Relaxed structures from a DFT study of these cases:
- HfCl4 adsorbed on a full inhibitor layer of butanethiol (bound by BuSH + OH* → C4H9S* + H2O; 5.2 per nm²) on amorphous InGaZnO4 with 6.9 OH per nm²
- the reaction [C4H9S]* + HfCl4 → Cl* + [C4H9S]HfCl3 at a full inhibitor layer of butanethiol (bound by BuSH + OH* → C4H9S* + H2O; 5.2 per nm²) on amorphous InGaZnO4 with 6.9 OH per nm²
- the reaction HfCl4 → HfCl3* + Cl* at a full inhibitor layer of butanethiol (bound by BuSH + OH* → C4H9S* + H2O; 5.2 per nm²) on amorphous InGaZnO4 with 6.9 OH per nm²
- the reaction O-H* + HfCl4 → O-HfCl3* + HCl at a full inhibitor layer of butanethiol (bound by BuSH + OH* → C4H9S* + H2O; 5.2 per nm²) on amorphous InGaZnO4 with 6.9 OH per nm²
- HfCl4 adsorbed on a full inhibitor layer of butanethiol (bound by BuSH + OH* → C4H9S* + H2O; 5.2 per nm²), less one molecule per cell, on amorphous InGaZnO4 with 6.9 OH per nm²
- the reaction HfCl4 → HfCl3* + Cl* at a full inhibitor layer of butanethiol (bound by BuSH + OH* → C4H9S* + H2O; 5.2 per nm²), less one molecule per cell, on amorphous InGaZnO4 with 6.9 OH per nm²
- the reaction O-H* + HfCl4 → O-HfCl3* + HCl at a full inhibitor layer of butanethiol (bound by BuSH + OH* → C4H9S* + H2O; 5.2 per nm²), less one molecule per cell, on amorphous InGaZnO4 with 6.9 OH per nm²
- the reaction [C4H9S]* + HfCl4 → Cl* + [C4H9S]HfCl3 at a full inhibitor layer of butanethiol (bound by BuSH + OH* → C4H9S* + H2O; 5.2 per nm²), less one molecule per cell, on amorphous InGaZnO4 with 6.9 OH per nm²

They can include metastable forms and reference structures, such as a clean host or a free molecule. Learned potentials proposed many of the starting structures, and made any amorphous part.

A slab (C24Ga12H62In12O49S6Zn12), relaxed in r2SCAN+rVV10 with the first 49 atoms held:
177
Lattice="10.829 0 0 0.3179 10.7511 0 0 0 32.5" pbc="T T F"
H 6.159 1.301 6.038
H 9.985 6.903 6
O 6.706 1.677 6.732
H 1.831 8.44 6.737
O 10.09 6.826 6.95
O 8.868 9.608 7.05
H 6.772 5.285 7.134
O 2.513 8.651 7.381
H 3.297 10.146 7.561
Zn 3.717 7.121 7.902
Zn 6.086 3.032 8.03
O 6.423 4.947 7.963
O 2.601 5.678 8.016
In 7.698 0.346 8.124
Zn 0.766 6.134 8.088
Ga 9.493 8.29 8.071
O 3.888 10.652 8.162
O 5.386 7.717 8.442
O 4.489 2.702 9.114
O 0.259 7.92 9.051
O 1.716 3.176 9.243
Zn 1.709 9.127 9.236
Ga 4.83 9.322 9.173
O 7.258 2.042 9.269
In 2.622 1.39 9.402
H 9.552 5.044 9.396
O 10.501 5.272 9.447
O 6.345 10.305 9.376
O 8.415 7.617 9.45
In 3.377 4.463 9.578
In 6.727 6.307 9.645
O 9.246 10.389 9.787
O 0.994 0.127 9.881
O 3.435 8.629 10.243
In 5.629 1.426 10.6
O 8.09 4.944 10.619
O 4.987 5.459 10.582
Ga 10.218 0.599 10.681
O 9.913 2.411 10.734
Zn 8.079 2.971 10.749
In 10.23 7.105 10.838
In 7.68 9.351 10.783
In 0.573 3.853 10.89
O 3.678 0.929 11.12
O 2.184 5.177 11.183
Zn 4.381 7.154 11.381
O 6.287 7.765 11.385
O 6.467 2.804 11.964
Zn 2.419 8.977 11.968
O 0.611 8.498 11.742
O 6.643 0.13 11.967
O 10.369 5.415 12.19
Zn 5.668 4.574 12.324
O 8.814 8.273 12.296
O 1.539 2.362 12.398
O 10.013 0.3 12.529
Ga 8.658 4.893 12.625
Ga 2.969 1.228 12.774
O 3.364 7.452 12.965
Ga 10.281 9.273 12.967
Ga 7.132 7.613 13.129
In 2.421 5.504 13.207
O 7.077 5.747 13.154
O 2.746 10.292 13.35
O 8.737 3.064 13.396
In 6.698 1.405 13.559
In 10.657 2.14 13.587
O 4.188 4.523 13.668
O 4.423 1.582 13.866
O 5.95 8.806 14.009
Zn 4.059 8.854 14.209
H 0.955 7.358 14.448
O 0.265 8.839 14.526
O 1.258 6.424 14.646
Ga 4.553 3.144 14.845
O 0.696 3.743 14.773
O 9.037 5.171 14.819
O 8.167 7.97 14.903
O 7.64 0.185 14.996
O 6.425 3.022 14.976
Zn 1.605 10.185 15.037
Ga 8.164 3.55 15.242
O 0.185 0.974 15.329
Ga 7.032 9.39 15.406
Ga 10.843 5.341 15.53
Ga 8.298 6.48 15.947
Zn 9.038 0.753 16.234
Zn 10.186 8.54 16.155
S 3.338 9.472 16.319
O 9.172 2.645 16.425
H 2.4 7.248 16.422
O 9.981 6.746 16.643
In 0.653 2.62 16.679
S 3.454 2.894 16.803
H 4.241 5.16 16.764
H 6.17 0.885 17.1
H 4.026 7.362 17.117
C 3.035 7.825 17.09
O 0.639 4.725 17.195
S 6.863 5.43 17.212
C 3.635 4.606 17.478
H 2.636 5.032 17.495
S 6.501 9.239 17.54
S 10.372 10.068 17.729
C 5.823 0.26 17.926
H 10.944 5.042 17.938
H 4.735 0.344 17.962
C 2.45 7.876 18.49
H 1.555 8.507 18.498
H 8.672 6.214 18.616
H 2.109 6.859 18.724
C 4.283 4.644 18.848
C 7.732 5.7 18.824
H 5.162 3.994 18.853
H 8.524 3.698 18.959
H 4.659 5.665 18.995
H 9.987 8.131 19.04
H 8.537 9.14 18.998
S 0.306 2.197 19.073
C 9.617 9.156 19.137
C 6.441 0.716 19.238
H 7.534 0.761 19.154
H 2.601 1.445 19.336
H 6.107 1.75 19.401
H 7.095 6.381 19.395
H 4.374 7.807 19.446
H 3.651 9.395 19.426
H 1.462 0.127 19.542
C 7.993 4.417 19.592
C 3.421 8.334 19.569
C 1.639 1.179 19.782
H 2.993 3.27 19.866
H 7.044 3.949 19.872
C 3.371 4.283 20.006
H 2.487 4.93 19.995
H 6.743 9.605 20.317
H 5.259 10.515 20.431
C 6.347 10.619 20.434
C 10.036 9.748 20.468
H 0.296 9.845 20.495
H 9.325 0.014 20.568
H 9.813 5.022 20.568
C 8.803 4.707 20.856
C 2.875 8.09 20.97
H 2.62 7.036 21.108
H 1.967 8.672 21.15
C 1.649 1.412 21.291
H 9.314 2.645 21.253
C 4.087 4.393 21.345
H 4.935 3.703 21.392
H 8.354 5.553 21.391
H 1.535 2.485 21.485
H 4.476 5.403 21.502
H 9.981 7.862 21.497
H 3.771 1.459 21.551
H 8.5 8.789 21.639
C 9.591 8.877 21.638
H 0.769 0.934 21.736
H 3.6 8.359 21.741
H 3.396 10.614 21.735
C 6.481 0.454 21.764
H 7.565 0.579 21.796
C 8.886 3.5 21.781
H 6.037 1.439 21.927
C 2.917 0.918 21.971
H 7.893 3.218 22.14
H 3.424 4.157 22.18
H 6.509 10.568 22.602
H 9.512 3.708 22.651
C 10.072 9.429 22.973
H 0.335 9.468 23.007
H 9.701 10.444 23.136
C 2.881 1.105 23.481
H 2.727 2.155 23.742
H 9.734 8.812 23.808
H 2.063 0.533 23.926
H 3.812 0.778 23.948

A slab (C24Ga12H62In12O49S6Zn12), relaxed in r2SCAN+rVV10 with the first 49 atoms held:
177
Lattice="10.829 0 0 0.3179 10.7511 0 0 0 32.5" pbc="T T F"
H 6.159 1.301 6.038
H 9.985 6.903 6
O 6.706 1.677 6.732
H 1.831 8.44 6.737
O 10.09 6.826 6.95
O 8.868 9.608 7.05
H 6.772 5.285 7.134
O 2.513 8.651 7.381
H 3.297 10.146 7.561
Zn 3.717 7.121 7.902
Zn 6.086 3.032 8.03
O 6.423 4.947 7.963
O 2.601 5.678 8.016
In 7.698 0.346 8.124
Zn 0.766 6.134 8.088
Ga 9.493 8.29 8.071
O 3.888 10.652 8.162
O 5.386 7.717 8.442
O 4.489 2.702 9.114
O 0.259 7.92 9.051
O 1.716 3.176 9.243
Zn 1.709 9.127 9.236
Ga 4.83 9.322 9.173
O 7.258 2.042 9.269
In 2.622 1.39 9.402
H 9.552 5.044 9.396
O 10.501 5.272 9.447
O 6.345 10.305 9.376
O 8.415 7.617 9.45
In 3.377 4.463 9.578
In 6.727 6.307 9.645
O 9.246 10.389 9.787
O 0.994 0.127 9.881
O 3.435 8.629 10.243
In 5.629 1.426 10.6
O 8.09 4.944 10.619
O 4.987 5.459 10.582
Ga 10.218 0.599 10.681
O 9.913 2.411 10.734
Zn 8.079 2.971 10.749
In 10.23 7.105 10.838
In 7.68 9.351 10.783
In 0.573 3.853 10.89
O 3.678 0.929 11.12
O 2.184 5.177 11.183
Zn 4.381 7.154 11.381
O 6.287 7.765 11.385
O 6.467 2.804 11.964
Zn 2.419 8.977 11.968
O 0.61 8.469 11.805
O 6.642 0.133 11.96
O 10.364 5.422 12.191
Zn 5.652 4.573 12.319
O 8.812 8.278 12.293
O 1.556 2.356 12.362
O 10.024 0.293 12.527
Ga 8.645 4.905 12.589
Ga 2.978 1.228 12.777
O 3.359 7.437 12.961
Ga 10.266 9.271 13.006
O 7.067 5.738 13.142
Ga 7.133 7.608 13.132
In 2.371 5.493 13.224
O 2.763 10.288 13.348
O 8.755 3.079 13.353
In 10.674 2.154 13.537
In 6.666 1.391 13.56
O 4.179 4.55 13.673
O 4.419 1.619 13.877
O 5.973 8.855 13.979
Zn 4.083 8.824 14.187
H 0.911 7.428 14.444
O 1.211 6.494 14.628
O 11.018 8.899 14.618
O 0.717 3.819 14.668
O 9.003 5.17 14.846
Ga 4.574 3.195 14.852
O 8.141 7.922 14.875
O 7.708 0.19 14.954
O 6.442 3.014 14.987
Zn 1.635 10.169 15.033
Ga 8.195 3.514 15.177
O 0.282 1.02 15.271
Ga 7.085 9.398 15.369
Ga 10.818 5.377 15.491
Ga 8.234 6.462 15.968
Zn 9.15 0.741 16.159
Zn 10.229 8.496 16.318
S 3.38 9.412 16.292
O 9.23 2.648 16.363
H 2.417 7.19 16.474
In 0.707 2.668 16.602
O 9.908 6.71 16.696
S 3.433 2.732 16.76
H 6.146 0.906 17.021
H 4.108 7.279 17.008
O 0.752 4.785 17.098
C 3.126 7.759 17.073
S 6.665 5.577 17.217
H 3.883 5.013 17.434
S 6.642 9.28 17.523
S 10.55 10.17 17.713
H 4.779 0.301 17.946
C 5.869 0.285 17.875
H 0.247 5.091 17.859
C 3.534 4.125 17.959
H 2.507 4.301 18.27
C 2.683 7.849 18.521
H 1.756 8.425 18.582
H 8.862 4.206 18.723
H 8.216 6.679 18.725
C 7.491 5.871 18.846
H 2.436 6.829 18.844
H 5.451 3.756 18.851
H 7.586 0.944 19.002
S 0.355 2.323 19.027
H 8.667 9.495 19.029
C 6.507 0.82 19.143
C 4.403 3.814 19.157
H 3.883 9.494 19.201
H 2.616 1.461 19.25
H 6.116 1.83 19.292
H 4.693 7.954 19.263
C 9.679 9.811 19.277
C 8.153 4.638 19.436
H 6.704 6.242 19.508
C 3.73 8.44 19.456
H 4.135 2.836 19.571
H 7.404 3.86 19.611
H 10.5 7.84 19.597
H 9.327 0.026 19.788
H 1.421 0.297 19.799
C 1.687 1.358 19.816
H 4.498 5.854 19.818
C 10.391 8.787 20.139
C 4.221 4.88 20.231
H 6.955 9.743 20.283
H 0.573 9.137 20.365
C 6.537 10.749 20.392
H 3.154 4.948 20.475
H 9.811 5.473 20.514
H 5.455 10.61 20.485
C 8.857 4.99 20.749
C 3.366 8.308 20.927
H 9.614 2.998 21.112
C 1.848 1.859 21.247
H 2.005 2.944 21.224
H 3.158 7.269 21.193
H 8.681 8.068 21.23
H 2.474 8.887 21.172
H 6.09 4.575 21.295
H 8.265 5.738 21.291
C 9.636 8.559 21.447
H 3.931 1.409 21.507
C 5.018 4.604 21.498
H 7.837 0.852 21.556
H 4.175 8.663 21.571
C 6.767 0.654 21.651
C 9.091 3.788 21.654
H 6.281 1.616 21.836
H 0.904 1.707 21.783
H 4.739 3.64 21.931
H 9.384 9.527 21.891
H 2.866 0.116 22.009
C 2.985 1.203 22.019
H 8.14 3.384 22.01
H 10.75 6.783 22.023
H 4.843 5.372 22.253
C 10.436 7.738 22.449
H 6.618 0.027 22.534
H 9.691 4.054 22.527
H 0.509 8.273 22.756
H 9.851 7.527 23.346
C 3.059 1.701 23.456
H 3.173 2.787 23.489
H 3.902 1.261 23.992
H 2.146 1.455 24.003

A slab (C24Cl3Ga12H61HfIn12O49S6Zn12), relaxed in r2SCAN+rVV10 with the first 49 atoms held:
180
Lattice="10.829 0 0 0.3179 10.7511 0 0 0 35" pbc="T T F"
H 6.159 1.301 6.038
H 9.985 6.903 6
O 6.706 1.677 6.732
H 1.831 8.44 6.737
O 10.09 6.826 6.95
O 8.868 9.608 7.05
H 6.772 5.285 7.134
O 2.513 8.651 7.381
H 3.297 10.146 7.561
Zn 3.717 7.121 7.902
Zn 6.086 3.032 8.03
O 6.423 4.947 7.963
O 2.601 5.678 8.016
In 7.698 0.346 8.124
Zn 0.766 6.134 8.088
Ga 9.493 8.29 8.071
O 3.888 10.652 8.162
O 5.386 7.717 8.442
O 4.489 2.702 9.114
O 0.259 7.92 9.051
O 1.716 3.176 9.243
Zn 1.709 9.127 9.236
Ga 4.83 9.322 9.173
O 7.258 2.042 9.269
In 2.622 1.39 9.402
H 9.552 5.044 9.396
O 10.501 5.272 9.447
O 6.345 10.305 9.376
O 8.415 7.617 9.45
In 3.377 4.463 9.578
In 6.727 6.307 9.645
O 9.246 10.389 9.787
O 0.994 0.127 9.881
O 3.435 8.629 10.243
In 5.629 1.426 10.6
O 8.09 4.944 10.619
O 4.987 5.459 10.582
Ga 10.218 0.599 10.681
O 9.913 2.411 10.734
Zn 8.079 2.971 10.749
In 10.23 7.105 10.838
In 7.68 9.351 10.783
In 0.573 3.853 10.89
O 3.678 0.929 11.12
O 2.184 5.177 11.183
Zn 4.381 7.154 11.381
O 6.287 7.765 11.385
O 6.467 2.804 11.964
Zn 2.419 8.977 11.968
O 0.568 8.542 11.779
O 6.578 0.077 11.983
O 10.41 5.537 12.197
O 1.534 2.368 12.301
Zn 5.686 4.581 12.297
Ga 8.674 5.013 12.436
O 8.758 8.304 12.434
O 9.969 0.328 12.534
Ga 2.932 1.219 12.823
O 3.335 7.387 12.94
Ga 10.267 9.311 13.028
Ga 7.092 7.584 13.105
O 8.919 3.34 13.171
O 7.152 5.753 13.178
In 2.286 5.439 13.279
O 2.958 10.188 13.313
In 6.547 1.289 13.602
In 10.711 2.114 13.562
O 4.23 4.637 13.632
O 4.419 1.682 13.856
O 6.054 8.587 14.232
Zn 4.114 8.676 14.195
H 0.917 7.519 14.535
O 1.003 4.073 14.674
O 1.19 6.582 14.663
O 11.02 9.083 14.65
Ga 4.7 3.287 14.755
O 1.343 1.228 14.888
O 6.571 3.033 14.89
Ga 8.349 3.491 14.971
Zn 1.799 10.105 15.021
O 7.401 0.131 15.138
O 9.63 2.213 15.4
O 8.964 5.161 15.37
Ga 10.897 5.397 15.671
O 8.283 7.981 15.67
Ga 6.97 9.291 15.707
In 1.17 2.635 16.341
Zn 10.153 8.604 16.305
S 3.433 9.231 16.334
Zn 8.755 0.792 16.352
H 2.546 6.991 16.361
S 3.752 2.871 16.736
Ga 8.557 6.458 16.654
O 10.38 6.79 16.87
H 4.14 7.134 17.143
C 3.138 7.567 17.07
O 10.826 4.193 17.246
H 4.687 4.971 17.486
S 10.569 10.381 17.608
H 5.778 0.913 17.686
Cl 7.988 2.519 17.834
C 3.955 4.276 17.898
S 6.513 9.293 17.88
H 2.989 4.777 17.974
H 4.376 0.053 18.31
C 5.462 0.148 18.393
C 2.484 7.601 18.44
H 1.531 8.137 18.389
S 7.638 5.524 18.497
H 2.213 6.571 18.695
S 1.074 2.41 18.919
Hf 9.874 3.945 18.958
H 8.665 10.036 19.007
H 5.466 3.519 19.221
C 4.391 3.726 19.245
C 9.697 10.316 19.221
H 3.888 2.77 19.403
H 4.385 7.764 19.419
H 3.489 9.254 19.362
C 3.376 8.178 19.529
H 9.394 0.592 19.593
H 6.607 7.333 19.628
H 1.393 0.16 19.674
C 5.887 0.52 19.808
H 8.362 7.431 19.826
H 6.972 0.641 19.858
C 7.505 6.76 19.857
H 10.292 8.341 19.855
H 2.78 1.192 20.005
H 5.483 1.515 20.015
C 1.689 1.136 20.063
Cl 10.815 5.733 20.186
C 10.301 9.369 20.233
H 2.97 4.887 20.332
H 4.585 5.584 20.32
C 4.035 4.64 20.404
H 0.519 9.615 20.416
H 6.139 9.323 20.73
C 2.868 7.915 20.939
H 4.648 10.226 20.855
C 5.737 10.328 20.904
Cl 8.99 2.888 20.962
H 6.794 5.124 21.066
H 1.856 8.295 21.078
C 7.387 6.035 21.189
H 2.829 6.848 21.154
H 8.469 9.263 21.34
H 0.141 1.176 21.549
C 1.213 1.374 21.486
H 8.375 5.706 21.517
C 9.525 9.472 21.543
H 1.333 2.434 21.737
C 4.307 3.982 21.749
H 3.512 8.385 21.687
H 5.353 3.679 21.845
H 3.696 3.082 21.862
H 9.557 10.51 21.893
H 5.7 7.108 21.99
H 2.193 10.216 22.227
C 5.816 0.066 22.29
C 6.742 6.905 22.265
H 9.991 7.495 22.311
H 7.242 7.878 22.306
H 6.898 0.181 22.375
C 1.959 0.519 22.503
H 3.028 0.758 22.469
H 5.374 1.045 22.498
H 4.071 4.651 22.579
C 10.039 8.539 22.63
H 11.081 8.759 22.876
H 5.802 10.128 23.07
H 9.454 8.641 23.547
H 6.334 5.263 23.623
C 6.809 6.246 23.636
C 1.426 0.728 23.914
H 7.847 6.106 23.945
H 0.369 0.459 23.974
H 1.518 1.774 24.215
H 6.311 6.852 24.394
H 1.968 0.12 24.64

A slab (C24Cl4Ga12H62HfIn12O49S6Zn12), relaxed in r2SCAN+rVV10 with the first 49 atoms held:
182
Lattice="10.829 0 0 0.3179 10.7511 0 0 0 35" pbc="T T F"
H 6.159 1.301 6.038
H 9.985 6.903 6
O 6.706 1.677 6.732
H 1.831 8.44 6.737
O 10.09 6.826 6.95
O 8.868 9.608 7.05
H 6.772 5.285 7.134
O 2.513 8.651 7.381
H 3.297 10.146 7.561
Zn 3.717 7.121 7.902
Zn 6.086 3.032 8.03
O 6.423 4.947 7.963
O 2.601 5.678 8.016
In 7.698 0.346 8.124
Zn 0.766 6.134 8.088
Ga 9.493 8.29 8.071
O 3.888 10.652 8.162
O 5.386 7.717 8.442
O 4.489 2.702 9.114
O 0.259 7.92 9.051
O 1.716 3.176 9.243
Zn 1.709 9.127 9.236
Ga 4.83 9.322 9.173
O 7.258 2.042 9.269
In 2.622 1.39 9.402
H 9.552 5.044 9.396
O 10.501 5.272 9.447
O 6.345 10.305 9.376
O 8.415 7.617 9.45
In 3.377 4.463 9.578
In 6.727 6.307 9.645
O 9.246 10.389 9.787
O 0.994 0.127 9.881
O 3.435 8.629 10.243
In 5.629 1.426 10.6
O 8.09 4.944 10.619
O 4.987 5.459 10.582
Ga 10.218 0.599 10.681
O 9.913 2.411 10.734
Zn 8.079 2.971 10.749
In 10.23 7.105 10.838
In 7.68 9.351 10.783
In 0.573 3.853 10.89
O 3.678 0.929 11.12
O 2.184 5.177 11.183
Zn 4.381 7.154 11.381
O 6.287 7.765 11.385
O 6.467 2.804 11.964
Zn 2.419 8.977 11.968
O 0.596 8.501 11.767
O 6.63 0.131 11.952
O 10.347 5.412 12.178
Zn 5.674 4.567 12.304
O 8.797 8.27 12.306
O 10.012 0.295 12.536
O 1.525 2.447 12.523
Ga 8.635 4.878 12.492
Ga 2.953 1.242 12.802
O 3.381 7.504 12.945
Ga 10.256 9.268 12.988
Ga 7.136 7.566 13.14
In 2.435 5.614 13.19
O 7.132 5.697 13.177
O 2.655 10.327 13.368
O 8.875 3.214 13.463
In 6.524 1.338 13.583
O 4.197 4.592 13.579
In 10.67 2.072 13.675
O 4.394 1.691 13.869
O 5.917 8.797 13.937
Zn 4.029 8.823 14.243
O 1.075 6.39 14.439
H 0.475 7.909 14.569
O 10.924 8.837 14.635
O 7.599 0.079 14.901
O 6.454 2.99 14.92
Ga 4.591 3.329 14.863
O 8.071 7.817 14.934
Zn 1.481 10.133 15.13
Ga 8.185 3.475 15.234
O 0.468 3.589 15.233
Ga 7.025 9.299 15.322
O 10.797 0.864 15.389
O 8.964 5.175 15.4
Ga 10.826 5.33 15.391
Ga 7.845 6.45 16.119
Zn 8.957 0.471 16.209
S 3.333 9.597 16.249
S 5.754 5.752 16.381
O 8.861 2.411 16.55
S 3.378 2.773 16.625
H 5.26 0.786 16.748
In 0.181 2.462 16.957
H 2.486 7.512 17.106
H 3.256 5.123 17.246
Cl 0.405 6.634 17.259
H 4.222 7.697 17.297
H 1.722 4.349 17.367
C 3.262 8.194 17.425
S 6.161 9.327 17.406
C 5.778 0.397 17.626
H 6.799 0.779 17.614
C 2.779 4.207 17.597
O 8.425 6.82 17.831
H 6.288 3.481 18.021
H 9.159 3.686 18.005
O 9.96 4.226 18.136
C 5.765 5.558 18.205
S 9.629 10.178 18.231
H 4.717 5.569 18.471
S 1.306 1.061 18.575
H 6.206 6.448 18.642
Zn 8.016 8.64 18.556
H 3.948 0.685 18.696
C 6.47 4.312 18.714
H 7.549 4.5 18.652
C 5.022 0.793 18.877
C 3.078 8.666 18.859
H 5.184 1.865 18.974
H 3.542 9.644 18.98
C 2.943 3.985 19.1
H 2.016 8.804 19.07
H 7.827 1.097 19.219
Hf 9.609 5.983 19.186
H 3.033 2.916 19.293
H 9.519 1.519 19.367
H 3.872 4.425 19.443
C 8.809 0.699 19.472
H 1.604 5.582 19.554
H 4.785 7.63 19.616
H 3.309 6.69 19.669
H 0.906 3.989 19.782
C 3.716 7.69 19.843
C 1.814 4.578 19.929
H 5.234 3.229 20.078
C 6.123 3.85 20.139
H 5.374 9.803 20.136
H 6.497 0.011 20.246
C 5.413 0.085 20.167
C 1.088 1.457 20.348
Cl 11.005 7.51 20.367
H 6.929 3.189 20.464
Cl 7.759 7.53 20.52
H 0.097 1.854 20.563
H 1.803 2.229 20.618
C 8.82 0.116 20.877
H 5.183 5.671 20.877
H 8.455 10.016 20.929
H 1.042 10.143 20.9
H 2.703 10.619 20.972
Cl 9.263 4.53 21.074
H 10.117 10.444 21.094
C 1.376 0.22 21.183
C 5.868 4.893 21.217
H 3.834 1.071 21.29
C 3.551 8.048 21.312
C 4.878 0.783 21.414
C 2.141 4.678 21.412
H 3.973 9.029 21.53
H 5.434 1.695 21.631
H 2.961 5.375 21.582
H 6.779 5.376 21.552
H 2.502 8.059 21.606
H 7.509 1.622 21.684
H 2.45 3.713 21.824
H 4.073 7.33 21.948
C 8.44 1.12 21.957
H 9.191 1.913 22.018
H 1.277 5.024 21.979
H 5.407 4.409 22.083
H 4.947 0.139 22.294
C 1.233 0.547 22.668
H 0.26 1.02 22.833
H 1.979 1.302 22.943
C 8.269 0.442 23.31
H 0.97 9.306 23.298
H 7.785 10.451 23.273
H 2.685 9.648 23.512
C 1.686 10.083 23.575
H 9.499 10.67 23.609
H 8.026 1.166 24.089
H 1.505 10.352 24.617

A slab (C24Ga12H62In12O49S6Zn12), relaxed in r2SCAN+rVV10 with the first 49 atoms held:
177
Lattice="10.829 0 0 0.3179 10.7511 0 0 0 32.5" pbc="T T F"
H 6.159 1.301 6.038
H 9.985 6.903 6
O 6.706 1.677 6.732
H 1.831 8.44 6.737
O 10.09 6.826 6.95
O 8.868 9.608 7.05
H 6.772 5.285 7.134
O 2.513 8.651 7.381
H 3.297 10.146 7.561
Zn 3.717 7.121 7.902
Zn 6.086 3.032 8.03
O 6.423 4.947 7.963
O 2.601 5.678 8.016
In 7.698 0.346 8.124
Zn 0.766 6.134 8.088
Ga 9.493 8.29 8.071
O 3.888 10.652 8.162
O 5.386 7.717 8.442
O 4.489 2.702 9.114
O 0.259 7.92 9.051
O 1.716 3.176 9.243
Zn 1.709 9.127 9.236
Ga 4.83 9.322 9.173
O 7.258 2.042 9.269
In 2.622 1.39 9.402
H 9.552 5.044 9.396
O 10.501 5.272 9.447
O 6.345 10.305 9.376
O 8.415 7.617 9.45
In 3.377 4.463 9.578
In 6.727 6.307 9.645
O 9.246 10.389 9.787
O 0.994 0.127 9.881
O 3.435 8.629 10.243
In 5.629 1.426 10.6
O 8.09 4.944 10.619
O 4.987 5.459 10.582
Ga 10.218 0.599 10.681
O 9.913 2.411 10.734
Zn 8.079 2.971 10.749
In 10.23 7.105 10.838
In 7.68 9.351 10.783
In 0.573 3.853 10.89
O 3.678 0.929 11.12
O 2.184 5.177 11.183
Zn 4.381 7.154 11.381
O 6.287 7.765 11.385
O 6.467 2.804 11.964
Zn 2.419 8.977 11.968
O 0.603 8.508 11.746
O 6.634 0.126 11.965
O 10.363 5.428 12.185
Zn 5.663 4.573 12.322
O 8.806 8.28 12.313
O 1.535 2.354 12.379
O 10.001 0.31 12.527
Ga 8.648 4.907 12.586
Ga 2.963 1.228 12.772
O 3.366 7.452 12.961
Ga 10.274 9.286 12.971
O 7.077 5.744 13.149
Ga 7.137 7.61 13.147
In 2.409 5.506 13.209
O 8.744 3.103 13.368
O 2.752 10.29 13.355
In 6.66 1.383 13.564
In 10.651 2.147 13.566
O 4.189 4.545 13.677
O 4.413 1.61 13.856
O 5.973 8.821 14.019
Zn 4.075 8.849 14.198
H 0.923 7.411 14.398
O 11.076 8.871 14.537
O 1.212 6.47 14.582
O 0.674 3.777 14.711
Ga 4.563 3.173 14.85
O 9.015 5.194 14.884
O 7.666 0.178 14.987
O 6.425 2.995 14.977
O 8.153 7.932 14.959
Zn 1.626 10.181 15.059
Ga 8.159 3.559 15.191
O 0.216 0.993 15.314
Ga 7.055 9.391 15.427
Ga 10.843 5.379 15.504
Ga 8.283 6.473 16.059
Zn 9.081 0.754 16.209
Zn 10.187 8.52 16.172
S 3.361 9.392 16.319
O 9.172 2.657 16.38
H 2.424 7.151 16.366
In 0.644 2.675 16.633
S 3.402 2.634 16.723
O 9.989 6.735 16.705
H 4.088 7.24 16.977
C 3.096 7.702 17.021
O 0.877 4.809 17.075
H 6.349 0.898 17.231
S 6.809 5.414 17.297
H 3.886 4.865 17.542
S 6.596 9.235 17.579
S 10.479 10.09 17.703
H 0.458 5.161 17.868
C 5.991 0.25 18.036
C 3.58 3.932 18.012
H 4.907 0.38 18.097
H 8.995 4.807 18.185
H 2.572 4.074 18.399
C 2.59 7.694 18.452
H 1.633 8.225 18.512
C 7.984 4.806 18.593
H 2.38 6.644 18.696
H 5.556 3.565 18.784
H 7.721 3.758 18.751
H 10.1 8.148 19.02
S 0.234 2.411 19.054
C 4.52 3.535 19.131
H 8.696 9.21 19.084
C 9.784 9.188 19.148
H 7.75 0.551 19.251
H 4.557 7.81 19.302
H 3.7 9.331 19.3
C 6.661 0.607 19.354
H 2.546 1.765 19.358
H 4.33 2.501 19.435
H 1.47 0.39 19.522
C 3.571 8.256 19.472
H 6.438 1.659 19.562
H 8.222 6.629 19.711
C 1.595 1.445 19.781
C 7.913 5.593 19.888
H 4.63 5.472 20.057
H 6.875 5.64 20.231
C 4.327 4.455 20.332
H 6.815 9.474 20.393
H 0.578 9.814 20.399
C 10.316 9.757 20.447
H 5.412 10.5 20.543
C 6.508 10.517 20.534
H 9.647 0.035 20.578
H 3.255 4.507 20.561
H 9.843 5.063 20.686
C 3.123 7.999 20.904
H 8.615 3.864 20.963
C 8.79 4.947 20.961
H 3.024 6.928 21.096
H 2.149 8.454 21.105
C 1.594 1.651 21.288
H 6.145 3.825 21.342
H 1.703 2.72 21.501
H 10.31 7.876 21.472
H 3.663 1.126 21.553
C 5.086 3.985 21.563
H 3.836 8.403 21.626
C 9.928 8.891 21.638
H 0.619 1.36 21.694
H 8.838 8.802 21.69
H 2.873 10.552 21.812
C 6.706 0.291 21.867
H 7.796 0.362 21.865
H 4.681 3.039 21.927
C 2.694 0.871 21.996
H 6.318 1.291 22.071
H 5.02 4.709 22.378
C 8.54 5.505 22.356
H 8.665 6.588 22.382
H 7.522 5.285 22.687
H 6.734 10.394 22.697
H 0.733 9.502 22.922
C 10.471 9.435 22.951
H 9.228 5.071 23.084
H 10.087 10.438 23.152
C 2.725 1.141 23.494
H 2.878 2.203 23.699
H 10.197 8.797 23.794
H 3.525 0.587 23.989
H 1.78 0.852 23.962
